Relaxed structures from a DFT study of the Si vacancy at the C core of the basal 90° Shockley partial in SiC (P63mc)

They can include metastable forms and reference structures, such as a clean host or a free molecule. Learned potentials proposed many of the starting structures, and made any amorphous part.

The defect in the dipole's cell (C448Si447, charge -2, net moment 2 μB), relaxed in r2SCAN:
895
Lattice="19.5304 -20.1947 -1.4829 17.7455 20.1947 1.5496 0 0 12.3107" pbc="T T T"
C 7.019 -2.973 -0.066
Si 5.345 -2.248 -0.089
C 19.104 -17.97 -0.032
Si 20.906 -17.347 -0.03
C 20.985 -15.451 -0.008
C 15.69 -15.425 -0.014
Si 17.465 -14.802 -0.007
Si 22.782 -14.829 0
C 17.5 -12.909 0.014
C 22.816 -12.921 0.024
Si 15.737 -12.276 0.014
Si 21.045 -12.287 0.022
Si 26.393 -12.312 0.046
C 10.429 -10.419 0.025
C 15.736 -10.399 0.032
C 21.052 -10.391 0.04
Si 13.963 -9.778 0.033
Si 19.273 -9.76 0.04
Si 24.62 -9.746 0.049
C 8.649 -7.957 0.009
Si 10.422 -7.356 0.04
C 31.813 -5.314 0.027
Si 6.943 -4.846 -0.022
Si 28.179 -4.573 0.035
C 33.736 -2.81 -0.006
C 28.17 -2.599 0
Si 31.969 -2.149 -0.023
C 26.398 -10.39 0.051
C 13.941 -7.903 0.051
C 19.25 -7.865 0.058
C 24.615 -7.827 0.063
C 29.973 -7.819 0.05
Si 15.696 -7.26 0.057
Si 21.021 -7.23 0.064
Si 26.399 -7.175 0.065
C 10.414 -5.515 0.064
C 15.649 -5.386 0.078
C 20.969 -5.34 0.085
C 26.384 -5.253 0.079
Si 12.142 -4.815 0.081
Si 17.391 -4.728 0.085
Si 22.736 -4.692 0.093
C 12.092 -2.952 0.12
C 17.286 -2.84 0.105
C 22.622 -2.799 0.122
Si 15.484 -2.217 0.119
Si 20.791 -2.187 0.115
Si 26.224 -2.075 0.13
C 15.296 -0.337 0.116
C 20.579 -0.305 0.133
Si 18.766 0.319 0.121
Si 10.34 -2.389 0.17
Si 13.434 0.252 0.2
Si 24.045 0.369 0.192
C 25.842 -0.219 0.298
C 9.838 -0.593 0.419
C 8.411 -0.547 1.148
C 29.622 -0.194 1.302
C 2.936 -0.318 1.42
Si 4.775 0.293 1.38
Si 31.412 0.386 1.425
C 4.94 2.185 1.438
Si 6.795 2.76 1.448
Si 18.248 -17.333 1.509
C 23.659 -15.471 1.535
C 18.329 -15.442 1.529
Si 14.834 -14.777 1.528
Si 20.114 -14.813 1.534
C 14.857 -12.896 1.55
Si 7.77 -7.35 1.542
C 7.783 -5.5 1.527
C 4.438 -2.877 1.457
C 31 -2.757 1.53
Si 7.911 -2.378 1.458
Si 2.719 -2.213 1.458
Si 34.672 -2.185 1.527
Si 29.209 -2.05 1.499
C 34.881 -0.291 1.49
Si 36.687 0.333 1.504
C 31.587 2.275 1.498
Si 33.362 2.882 1.512
Si 28.166 3.02 1.524
C 6.824 4.677 1.498
C 28.179 4.867 1.54
Si 29.949 5.45 1.539
C 12.207 9.785 1.548
Si 10.43 10.441 1.542
Si 15.775 10.407 1.549
C 15.801 12.311 1.53
C 21.101 12.283 1.537
Si 17.585 12.931 1.529
Si 22.875 12.889 1.539
Si 12.243 12.976 1.527
C 17.645 14.825 1.508
C 22.913 14.764 1.519
Si 14.1 15.486 1.504
Si 19.438 15.452 1.506
C 19.555 17.349 1.477
Si 17.814 17.996 1.475
C 20.152 -12.914 1.556
C 25.489 -12.942 1.578
Si 13.092 -12.272 1.551
Si 18.385 -12.283 1.556
Si 23.717 -12.296 1.568
C 13.088 -10.409 1.568
C 18.389 -10.396 1.575
C 23.725 -10.388 1.583
Si 11.313 -9.806 1.567
Si 16.613 -9.765 1.576
Si 21.943 -9.755 1.583
Si 27.292 -9.745 1.593
C 11.302 -7.949 1.579
C 16.588 -7.879 1.595
C 21.928 -7.85 1.6
C 27.296 -7.813 1.6
Si 13.053 -7.292 1.594
Si 18.35 -7.242 1.601
Si 23.706 -7.208 1.605
Si 29.08 -7.168 1.588
C 13.02 -5.426 1.62
C 18.296 -5.358 1.622
C 23.665 -5.309 1.625
C 29.093 -5.232 1.576
Si 9.549 -4.913 1.605
Si 14.759 -4.757 1.624
Si 20.051 -4.713 1.628
Si 30.925 -4.658 1.563
Si 25.445 -4.644 1.629
C 14.672 -2.895 1.65
Si 18.121 -2.202 1.649
C 10.467 2.245 1.58
C 15.933 2.197 1.638
C 21.248 2.228 1.641
C 26.431 2.389 1.637
Si 12.225 2.723 1.615
Si 17.688 2.83 1.632
Si 22.984 2.875 1.642
C 12.246 4.684 1.59
C 17.613 4.724 1.606
C 22.921 4.759 1.609
Si 8.638 5.293 1.557
Si 14.008 5.327 1.594
Si 19.373 5.361 1.604
Si 24.662 5.429 1.595
C 8.634 7.235 1.552
C 13.996 7.247 1.573
C 19.339 7.256 1.582
C 24.643 7.298 1.578
C 29.955 7.318 1.559
Si 12.204 7.864 1.565
Si 17.555 7.876 1.576
Si 22.868 7.893 1.579
Si 28.18 7.921 1.563
C 17.55 9.77 1.556
C 22.856 9.764 1.564
Si 21.089 10.396 1.557
Si 26.398 10.379 1.568
C 9.562 -3.092 1.664
C 19.936 -2.823 1.651
C 25.352 -2.744 1.666
Si 12.887 -2.24 1.66
Si 23.485 -2.157 1.666
C 12.72 -0.46 1.682
C 17.925 -0.319 1.662
C 23.22 -0.279 1.717
Si 16.094 0.299 1.669
Si 21.416 0.337 1.677
Si 26.623 0.544 1.88
Si 7.54 0.207 2.779
Si 28.833 0.548 2.805
C 5.63 -0.364 2.887
C 19.104 -17.97 3.046
Si 20.906 -17.347 3.047
Si 6.938 -4.856 3.049
C 7.01 -2.991 3.001
Si 5.34 -2.253 2.983
C 32.239 -0.262 2.977
Si 2.079 0.32 2.965
Si 34.038 0.349 3.023
C 7.686 2.1 2.984
C 2.242 2.212 2.987
C 34.206 2.239 3.049
C 29.009 2.394 3.041
Si 4.064 2.823 2.983
Si 30.768 2.943 3.044
Si 5.939 5.329 3.036
C 14.977 14.843 3.046
C 20.291 14.806 3.049
Si 22.074 15.423 3.048
Si 16.78 15.465 3.043
C 16.896 17.363 3.018
C 20.985 -15.452 3.07
C 15.69 -15.426 3.064
Si 17.465 -14.802 3.07
Si 22.781 -14.829 3.077
C 17.5 -12.909 3.091
C 22.815 -12.921 3.101
Si 15.737 -12.276 3.092
Si 21.044 -12.287 3.099
Si 26.391 -12.312 3.124
C 10.429 -10.419 3.103
C 15.736 -10.399 3.11
C 21.052 -10.391 3.117
C 26.398 -10.39 3.129
Si 13.962 -9.777 3.111
Si 19.273 -9.76 3.118
Si 24.62 -9.746 3.126
C 8.648 -7.955 3.087
C 13.941 -7.903 3.13
C 19.251 -7.865 3.137
C 24.615 -7.828 3.141
C 29.974 -7.819 3.128
Si 10.421 -7.353 3.117
Si 15.696 -7.259 3.138
Si 21.021 -7.23 3.142
Si 26.399 -7.176 3.142
C 10.411 -5.511 3.143
C 31.814 -5.314 3.105
Si 28.179 -4.573 3.113
C 33.737 -2.81 3.072
C 28.17 -2.599 3.078
Si 31.969 -2.149 3.055
Si 9.574 2.67 3.065
C 9.516 4.651 3.124
C 14.931 4.706 3.139
C 20.274 4.736 3.147
C 25.546 4.83 3.135
C 30.813 4.815 3.072
Si 11.315 5.288 3.112
Si 16.699 5.345 3.138
Si 22.027 5.379 3.143
Si 27.3 5.465 3.09
C 11.31 7.228 3.105
C 16.671 7.25 3.117
C 21.995 7.265 3.121
C 27.295 7.324 3.1
Si 9.531 7.866 3.092
Si 14.882 7.871 3.109
Si 20.217 7.881 3.117
Si 25.519 7.911 3.113
C 9.537 9.797 3.081
C 14.883 9.775 3.092
C 20.207 9.766 3.098
C 25.511 9.77 3.108
Si 13.105 10.417 3.084
Si 18.437 10.402 3.092
Si 23.738 10.385 3.1
C 13.127 12.333 3.069
C 18.458 12.299 3.071
C 23.74 12.256 3.083
Si 14.921 12.945 3.065
Si 20.236 12.918 3.071
C 15.646 -5.385 3.163
C 20.969 -5.34 3.163
C 26.384 -5.253 3.157
Si 12.13 -4.796 3.157
Si 17.388 -4.726 3.165
Si 22.736 -4.692 3.17
C 12.062 -2.916 3.196
C 17.279 -2.838 3.188
C 22.621 -2.799 3.2
Si 10.294 -2.348 3.209
Si 15.472 -2.213 3.186
Si 20.79 -2.187 3.193
Si 26.225 -2.074 3.208
C 15.258 -0.334 3.224
C 20.578 -0.304 3.212
Si 13.359 0.256 3.188
Si 18.764 0.32 3.199
C 13.222 2.161 3.169
C 18.603 2.213 3.175
C 23.867 2.259 3.188
Si 14.988 2.801 3.163
Si 20.35 2.848 3.174
Si 25.569 2.969 3.173
Si 24.046 0.369 3.27
C 25.842 -0.219 3.376
C 9.661 -0.664 3.795
C 8.209 -0.602 4.292
C 29.623 -0.194 4.379
C 4.437 -2.879 4.536
Si 2.717 -2.214 4.535
C 2.932 -0.32 4.496
Si 4.769 0.289 4.454
Si 31.413 0.386 4.502
C 4.939 2.182 4.516
Si 6.791 2.763 4.521
C 18.008 19.891 4.525
Si 18.248 -17.334 4.587
C 23.657 -15.471 4.613
C 18.329 -15.442 4.606
Si 14.834 -14.777 4.606
Si 20.113 -14.814 4.612
C 14.857 -12.896 4.627
C 20.152 -12.914 4.634
Si 13.092 -12.271 4.629
Si 18.385 -12.283 4.634
Si 23.715 -12.296 4.646
C 13.088 -10.408 4.646
Si 11.313 -9.805 4.644
Si 7.768 -7.35 4.62
C 7.777 -5.499 4.608
Si 30.925 -4.658 4.64
C 31 -2.757 4.607
Si 7.854 -2.432 4.556
Si 34.672 -2.185 4.604
Si 29.209 -2.05 4.577
C 34.881 -0.291 4.568
Si 36.687 0.333 4.581
C 31.587 2.274 4.576
Si 33.362 2.881 4.59
Si 28.166 3.02 4.602
C 6.82 4.678 4.577
C 28.179 4.867 4.618
Si 8.631 5.293 4.631
Si 29.949 5.451 4.616
C 8.633 7.234 4.635
C 29.954 7.318 4.637
Si 12.201 7.862 4.64
Si 28.18 7.921 4.641
C 12.207 9.783 4.626
C 17.55 9.77 4.634
C 22.856 9.764 4.641
Si 10.43 10.441 4.619
Si 15.775 10.406 4.627
Si 21.088 10.395 4.634
Si 26.398 10.38 4.645
C 15.801 12.311 4.608
C 21.1 12.281 4.614
Si 17.585 12.931 4.606
Si 22.873 12.886 4.617
Si 12.243 12.976 4.605
C 17.645 14.824 4.586
C 22.908 14.759 4.595
Si 14.101 15.486 4.581
Si 19.438 15.452 4.583
C 19.555 17.348 4.553
Si 17.814 17.996 4.552
C 25.487 -12.942 4.655
C 18.389 -10.396 4.652
C 23.725 -10.388 4.661
Si 16.614 -9.765 4.654
Si 21.943 -9.755 4.66
Si 27.293 -9.745 4.67
C 11.301 -7.947 4.657
C 16.589 -7.879 4.674
C 21.928 -7.85 4.678
C 27.296 -7.814 4.678
Si 13.051 -7.29 4.668
Si 18.351 -7.242 4.678
Si 23.706 -7.208 4.683
Si 29.081 -7.168 4.665
C 13.014 -5.42 4.692
C 18.295 -5.357 4.7
C 23.666 -5.309 4.703
C 29.093 -5.231 4.653
Si 9.544 -4.912 4.683
Si 14.746 -4.746 4.699
Si 20.051 -4.713 4.706
Si 25.445 -4.644 4.706
C 9.544 -3.089 4.747
C 14.641 -2.858 4.727
C 19.935 -2.822 4.729
C 25.352 -2.744 4.744
Si 12.845 -2.249 4.739
Si 18.12 -2.199 4.725
Si 23.485 -2.156 4.743
C 17.923 -0.316 4.742
Si 16.093 0.306 4.739
C 10.506 2.105 4.708
C 15.93 2.201 4.713
C 21.249 2.229 4.718
C 26.431 2.389 4.714
Si 12.298 2.763 4.693
Si 17.689 2.832 4.707
Si 22.984 2.875 4.72
C 12.234 4.675 4.669
C 17.612 4.724 4.683
C 22.921 4.759 4.686
Si 14.013 5.326 4.669
Si 19.373 5.361 4.681
Si 24.662 5.43 4.673
C 13.991 7.241 4.651
C 19.339 7.256 4.659
C 24.643 7.299 4.655
Si 17.555 7.876 4.653
Si 22.868 7.892 4.657
C 12.542 -0.375 4.808
C 23.22 -0.279 4.795
Si 21.416 0.337 4.754
Si 10.693 0.229 4.96
Si 26.624 0.544 4.958
Si 7.455 0.197 5.873
Si 28.833 0.548 5.882
C 5.595 -0.364 5.983
Si 2.077 0.32 6.044
C 19.104 -17.97 6.124
Si 20.905 -17.347 6.125
C 20.984 -15.452 6.148
C 15.69 -15.426 6.141
Si 17.464 -14.802 6.148
Si 6.931 -4.864 6.139
C 6.991 -3.003 6.106
C 33.737 -2.81 6.149
Si 5.326 -2.258 6.072
Si 31.969 -2.149 6.133
C 32.239 -0.262 6.055
Si 34.038 0.349 6.101
C 7.677 2.102 6.06
C 2.241 2.212 6.065
C 34.206 2.239 6.127
C 29.009 2.394 6.119
Si 4.062 2.823 6.061
Si 30.768 2.943 6.122
C 30.813 4.815 6.15
Si 5.935 5.331 6.113
C 13.128 12.332 6.146
C 18.458 12.298 6.149
Si 14.921 12.945 6.143
Si 20.235 12.917 6.149
C 14.977 14.843 6.124
C 20.289 14.805 6.127
Si 22.073 15.42 6.126
Si 16.78 15.465 6.121
C 16.896 17.363 6.096
Si 22.78 -14.829 6.155
C 17.5 -12.909 6.169
C 22.814 -12.921 6.179
Si 15.737 -12.276 6.17
Si 21.043 -12.287 6.177
Si 26.391 -12.314 6.2
C 10.429 -10.418 6.18
C 15.735 -10.398 6.188
C 21.052 -10.391 6.195
C 26.399 -10.392 6.206
Si 13.962 -9.776 6.188
Si 19.273 -9.76 6.195
Si 24.62 -9.747 6.204
C 8.648 -7.955 6.165
C 13.94 -7.9 6.205
C 19.251 -7.865 6.214
C 24.616 -7.828 6.219
C 29.974 -7.818 6.205
Si 10.421 -7.353 6.196
Si 15.694 -7.255 6.213
Si 21.021 -7.23 6.22
Si 26.4 -7.175 6.22
C 10.411 -5.51 6.222
C 15.642 -5.375 6.235
C 20.969 -5.339 6.24
C 26.384 -5.253 6.234
C 31.814 -5.313 6.182
Si 12.135 -4.808 6.237
Si 17.388 -4.725 6.24
Si 22.736 -4.692 6.248
Si 28.18 -4.573 6.19
C 28.17 -2.599 6.155
Si 9.546 2.691 6.206
Si 15.01 2.813 6.246
C 9.524 4.632 6.192
C 14.933 4.71 6.218
C 20.275 4.736 6.225
C 25.546 4.83 6.213
Si 11.319 5.292 6.199
Si 16.703 5.349 6.216
Si 22.027 5.38 6.221
Si 27.3 5.466 6.168
C 11.309 7.224 6.183
C 16.67 7.251 6.195
C 21.996 7.266 6.199
C 27.295 7.324 6.178
Si 9.53 7.868 6.169
Si 14.881 7.87 6.187
Si 20.217 7.881 6.195
Si 25.519 7.912 6.191
C 9.538 9.797 6.159
C 14.882 9.774 6.168
C 20.207 9.765 6.176
C 25.511 9.77 6.185
Si 13.105 10.417 6.161
Si 18.437 10.401 6.169
Si 23.738 10.384 6.178
C 23.739 12.255 6.161
C 12.075 -2.927 6.281
C 17.273 -2.835 6.262
C 22.622 -2.799 6.277
Si 10.308 -2.39 6.313
Si 15.469 -2.216 6.266
Si 20.79 -2.186 6.27
Si 26.225 -2.074 6.285
C 15.244 -0.334 6.29
C 20.579 -0.304 6.289
Si 13.405 0.279 6.322
Si 18.766 0.322 6.275
Si 24.047 0.369 6.347
C 13.239 2.174 6.259
C 18.604 2.215 6.252
C 23.867 2.26 6.265
Si 20.352 2.849 6.251
Si 25.569 2.969 6.251
C 25.843 -0.219 6.453
C 9.88 -0.561 6.648
C 8.297 -0.559 7.296
C 29.622 -0.194 7.457
Si 4.753 0.292 7.541
C 4.43 -2.879 7.621
Si 7.888 -2.393 7.619
Si 2.712 -2.214 7.617
C 2.924 -0.319 7.58
C 34.881 -0.291 7.646
Si 31.413 0.386 7.58
C 4.936 2.184 7.596
Si 6.784 2.768 7.605
C 19.555 17.348 7.632
Si 17.814 17.995 7.63
C 18.007 19.891 7.603
Si 18.247 -17.334 7.664
C 23.656 -15.47 7.69
C 18.329 -15.442 7.684
Si 14.834 -14.777 7.684
Si 20.113 -14.813 7.69
C 14.857 -12.896 7.705
C 20.151 -12.914 7.711
C 25.486 -12.94 7.731
Si 13.092 -12.272 7.706
Si 18.384 -12.283 7.711
Si 23.714 -12.295 7.723
C 13.088 -10.408 7.722
C 18.388 -10.395 7.73
C 23.725 -10.387 7.738
Si 11.313 -9.806 7.722
Si 16.613 -9.764 7.73
Si 21.943 -9.754 7.738
Si 27.292 -9.744 7.748
C 11.302 -7.948 7.734
C 16.588 -7.876 7.749
Si 7.769 -7.351 7.7
Si 13.053 -7.293 7.746
Si 29.081 -7.168 7.743
C 7.781 -5.5 7.688
C 29.093 -5.231 7.731
Si 30.925 -4.658 7.718
C 31 -2.756 7.685
Si 34.672 -2.185 7.682
Si 29.209 -2.05 7.654
Si 36.687 0.333 7.66
C 31.587 2.275 7.653
Si 33.362 2.881 7.668
Si 28.166 3.02 7.68
C 6.819 4.681 7.653
C 28.179 4.867 7.696
Si 8.631 5.288 7.713
Si 29.949 5.45 7.694
C 8.635 7.227 7.706
C 13.991 7.242 7.729
C 19.339 7.257 7.737
C 24.643 7.299 7.733
C 29.954 7.318 7.714
Si 12.202 7.863 7.72
Si 17.556 7.877 7.731
Si 22.868 7.893 7.734
Si 28.18 7.921 7.718
C 12.207 9.783 7.703
C 17.55 9.77 7.711
C 22.856 9.764 7.719
Si 10.431 10.443 7.696
Si 15.775 10.406 7.704
Si 21.088 10.394 7.712
Si 26.398 10.38 7.723
C 15.8 12.311 7.685
C 21.098 12.279 7.692
Si 17.585 12.931 7.684
Si 22.87 12.883 7.695
Si 12.243 12.977 7.682
C 17.645 14.824 7.664
C 22.903 14.755 7.675
Si 14.101 15.486 7.659
Si 19.437 15.451 7.661
C 21.928 -7.85 7.755
C 27.296 -7.813 7.755
Si 18.35 -7.241 7.755
Si 23.706 -7.208 7.76
C 13.018 -5.424 7.771
C 18.295 -5.356 7.775
C 23.666 -5.309 7.78
Si 9.545 -4.91 7.763
Si 14.749 -4.748 7.779
Si 20.051 -4.713 7.782
Si 25.445 -4.644 7.784
C 9.557 -3.083 7.832
C 14.649 -2.859 7.808
C 19.934 -2.821 7.805
C 25.353 -2.744 7.821
Si 12.86 -2.253 7.829
Si 18.119 -2.2 7.802
Si 23.486 -2.156 7.82
C 17.919 -0.316 7.813
Si 16.095 0.307 7.821
Si 21.419 0.338 7.83
C 10.508 2.095 7.802
C 15.936 2.202 7.792
C 21.25 2.229 7.796
C 26.431 2.389 7.792
Si 12.302 2.768 7.792
Si 17.695 2.834 7.786
Si 22.985 2.876 7.797
C 12.236 4.677 7.751
C 17.613 4.726 7.761
C 22.921 4.76 7.764
Si 14.017 5.328 7.751
Si 19.375 5.362 7.759
Si 24.662 5.43 7.75
C 12.578 -0.372 7.905
C 23.222 -0.278 7.872
Si 26.624 0.544 8.036
Si 10.705 0.195 8.077
Si 7.501 0.209 8.931
C 5.62 -0.36 9.049
Si 28.833 0.548 8.96
Si 5.337 -2.252 9.145
C 32.238 -0.262 9.133
Si 2.077 0.321 9.127
C 7.686 2.109 9.134
C 2.241 2.213 9.144
Si 4.061 2.825 9.142
C 19.104 -17.97 9.202
Si 20.905 -17.346 9.204
C 20.984 -15.451 9.226
C 15.69 -15.426 9.219
Si 17.465 -14.802 9.226
Si 22.781 -14.828 9.233
C 17.5 -12.909 9.247
Si 15.737 -12.276 9.247
C 8.649 -7.956 9.244
Si 6.939 -4.851 9.212
C 7.011 -2.981 9.17
C 33.737 -2.81 9.227
C 28.17 -2.599 9.233
Si 31.969 -2.149 9.21
Si 34.038 0.349 9.179
C 34.206 2.239 9.205
C 29.009 2.394 9.197
Si 30.768 2.943 9.2
C 30.813 4.815 9.227
Si 5.934 5.333 9.193
Si 27.3 5.465 9.246
Si 9.53 7.873 9.244
C 9.538 9.799 9.234
C 14.883 9.775 9.246
Si 13.105 10.418 9.239
Si 18.437 10.402 9.247
C 13.128 12.333 9.223
C 18.457 12.298 9.227
C 23.739 12.256 9.239
Si 14.921 12.945 9.221
Si 20.234 12.917 9.227
C 14.977 14.843 9.201
C 20.288 14.805 9.206
Si 22.071 15.42 9.206
Si 16.78 15.465 9.199
C 16.896 17.363 9.174
C 22.815 -12.92 9.257
Si 21.044 -12.287 9.255
Si 26.389 -12.308 9.276
C 10.429 -10.419 9.258
C 15.736 -10.399 9.265
C 21.052 -10.391 9.272
C 26.397 -10.387 9.284
Si 13.963 -9.778 9.265
Si 19.273 -9.76 9.273
Si 24.619 -9.745 9.282
C 13.942 -7.903 9.282
C 19.251 -7.865 9.291
C 24.615 -7.827 9.296
C 29.974 -7.818 9.283
Si 10.422 -7.355 9.273
Si 15.695 -7.257 9.291
Si 21.021 -7.23 9.297
Si 26.399 -7.175 9.298
C 10.414 -5.512 9.297
C 15.645 -5.377 9.313
C 20.969 -5.339 9.317
C 26.384 -5.253 9.312
C 31.814 -5.313 9.26
Si 12.139 -4.813 9.317
Si 17.39 -4.726 9.319
Si 22.736 -4.692 9.325
Si 28.18 -4.573 9.268
C 17.279 -2.836 9.34
Si 20.792 -2.187 9.346
Si 18.771 0.322 9.349
C 13.245 2.174 9.341
C 18.606 2.215 9.329
C 23.867 2.26 9.343
Si 9.555 2.697 9.304
Si 15.014 2.814 9.33
Si 20.353 2.849 9.329
Si 25.569 2.969 9.329
C 9.525 4.639 9.267
C 14.935 4.712 9.296
C 20.276 4.737 9.302
C 25.546 4.83 9.29
Si 11.32 5.297 9.284
Si 16.705 5.35 9.295
Si 22.028 5.38 9.299
C 11.309 7.228 9.261
C 16.671 7.252 9.273
C 21.996 7.266 9.277
C 27.295 7.324 9.255
Si 14.882 7.871 9.266
Si 20.218 7.881 9.273
Si 25.519 7.912 9.268
C 20.207 9.765 9.254
C 25.511 9.77 9.263
Si 23.738 10.385 9.256
C 12.086 -2.934 9.36
C 22.622 -2.799 9.354
Si 10.324 -2.392 9.406
Si 15.477 -2.216 9.35
Si 26.225 -2.075 9.363
C 15.26 -0.334 9.37
C 20.582 -0.304 9.362
Si 13.423 0.278 9.425
Si 24.046 0.369 9.425
C 25.843 -0.219 9.531
C 9.91 -0.556 9.739
C 8.318 -0.554 10.361
C 29.622 -0.194 10.535
Si 4.778 0.293 10.619
Si 18.247 -17.333 10.742
C 4.439 -2.875 10.695
Si 7.904 -2.385 10.694
Si 2.719 -2.213 10.694
Si 29.209 -2.05 10.732
C 2.938 -0.318 10.657
C 34.88 -0.291 10.724
Si 36.686 0.333 10.738
Si 31.412 0.386 10.658
C 4.94 2.186 10.672
C 31.587 2.275 10.731
Si 6.789 2.769 10.686
Si 33.362 2.882 10.745
C 6.82 4.685 10.727
C 17.645 14.824 10.742
Si 14.101 15.486 10.737
Si 19.437 15.452 10.74
C 19.553 17.349 10.713
Si 17.813 17.996 10.709
C 18.007 19.891 10.683
C 23.659 -15.47 10.768
C 18.329 -15.442 10.762
Si 14.834 -14.777 10.761
Si 20.113 -14.813 10.768
C 14.858 -12.896 10.783
C 20.152 -12.914 10.789
C 25.49 -12.941 10.81
Si 13.092 -12.272 10.784
Si 18.385 -12.283 10.789
Si 23.716 -12.296 10.801
C 13.089 -10.408 10.801
C 18.389 -10.396 10.807
C 23.725 -10.387 10.816
Si 11.314 -9.807 10.8
Si 16.614 -9.765 10.808
Si 21.943 -9.755 10.816
Si 27.292 -9.744 10.826
C 11.303 -7.949 10.811
C 16.589 -7.88 10.826
C 21.928 -7.85 10.833
C 27.296 -7.813 10.833
Si 7.769 -7.349 10.777
Si 13.054 -7.296 10.824
Si 18.351 -7.242 10.832
Si 23.706 -7.208 10.838
Si 29.08 -7.168 10.821
C 7.781 -5.498 10.763
C 13.021 -5.431 10.848
C 29.093 -5.231 10.809
Si 9.547 -4.916 10.839
Si 30.925 -4.658 10.796
C 31 -2.756 10.763
Si 34.671 -2.185 10.76
Si 28.166 3.02 10.757
C 12.238 4.68 10.829
C 17.615 4.726 10.838
C 22.921 4.759 10.842
C 28.179 4.867 10.773
Si 8.628 5.309 10.787
Si 14.016 5.329 10.832
Si 19.375 5.362 10.837
Si 24.662 5.429 10.828
Si 29.949 5.45 10.772
C 8.631 7.243 10.776
C 13.993 7.244 10.807
C 19.34 7.257 10.815
C 24.643 7.299 10.811
C 29.955 7.318 10.792
Si 12.203 7.866 10.799
Si 17.556 7.877 10.809
Si 22.868 7.893 10.812
Si 28.18 7.921 10.796
C 12.207 9.785 10.78
C 17.551 9.771 10.789
C 22.856 9.764 10.797
Si 10.43 10.442 10.774
Si 15.775 10.407 10.782
Si 21.088 10.395 10.79
Si 26.398 10.379 10.801
C 15.801 12.311 10.763
C 21.1 12.282 10.77
Si 17.585 12.931 10.762
Si 22.873 12.887 10.773
Si 12.243 12.976 10.76
C 22.909 14.761 10.752
C 18.297 -5.358 10.853
C 23.665 -5.309 10.858
Si 14.751 -4.75 10.859
Si 20.053 -4.713 10.86
Si 25.445 -4.644 10.862
C 9.563 -3.097 10.905
C 14.656 -2.863 10.885
C 19.938 -2.822 10.881
C 25.352 -2.744 10.899
Si 12.867 -2.253 10.913
Si 18.126 -2.201 10.88
Si 23.485 -2.157 10.898
C 17.937 -0.317 10.885
C 23.22 -0.279 10.95
Si 16.118 0.306 10.899
Si 21.416 0.337 10.909
C 10.51 2.11 10.878
C 15.94 2.202 10.87
C 21.249 2.228 10.874
C 26.431 2.389 10.87
Si 12.303 2.765 10.88
Si 17.694 2.834 10.865
Si 22.984 2.875 10.875
C 12.589 -0.377 10.98
Si 26.623 0.544 11.114
Si 10.719 0.218 11.213
Si 7.547 0.221 12.022
Si 28.833 0.548 12.038
C 5.643 -0.359 12.133
C 32.238 -0.262 12.211
Si 2.08 0.321 12.201
C 7.691 2.119 12.209
C 2.242 2.213 12.221
Si 4.063 2.825 12.219
Si 34.038 0.349 12.257
C 34.206 2.239 12.282
C 29.009 2.394 12.274
Si 30.768 2.943 12.277
C 9.513 4.681 12.319
C 30.813 4.815 12.305
Si 5.939 5.331 12.271
Si 27.3 5.465 12.323
C 11.312 7.235 12.337
C 16.672 7.252 12.35
C 27.295 7.324 12.333
Si 9.531 7.869 12.323
Si 14.883 7.872 12.345
Si 25.519 7.911 12.346
C 9.537 9.798 12.313
C 14.883 9.776 12.323
C 20.207 9.766 12.332
C 25.511 9.769 12.341
Si 13.105 10.418 12.318
Si 18.437 10.402 12.325
Si 23.738 10.385 12.334
C 13.127 12.333 12.301
C 18.458 12.299 12.304
C 23.74 12.256 12.316
Si 14.921 12.945 12.298
Si 20.236 12.918 12.304
C 14.977 14.843 12.279
C 20.291 14.807 12.283
Si 22.075 15.424 12.283
Si 16.78 15.465 12.277
C 16.895 17.363 12.252
C 13.245 2.162 12.415
C 18.604 2.213 12.409
C 23.867 2.259 12.421
Si 9.572 2.733 12.396
Si 15 2.807 12.407
Si 20.351 2.848 12.408
Si 25.568 2.969 12.407
C 14.936 4.71 12.373
C 20.275 4.736 12.381
C 25.545 4.83 12.368
Si 11.318 5.3 12.364
Si 16.702 5.348 12.372
Si 22.027 5.379 12.377
C 21.996 7.266 12.354
Si 20.218 7.881 12.351
C 18.009 19.892 13.759
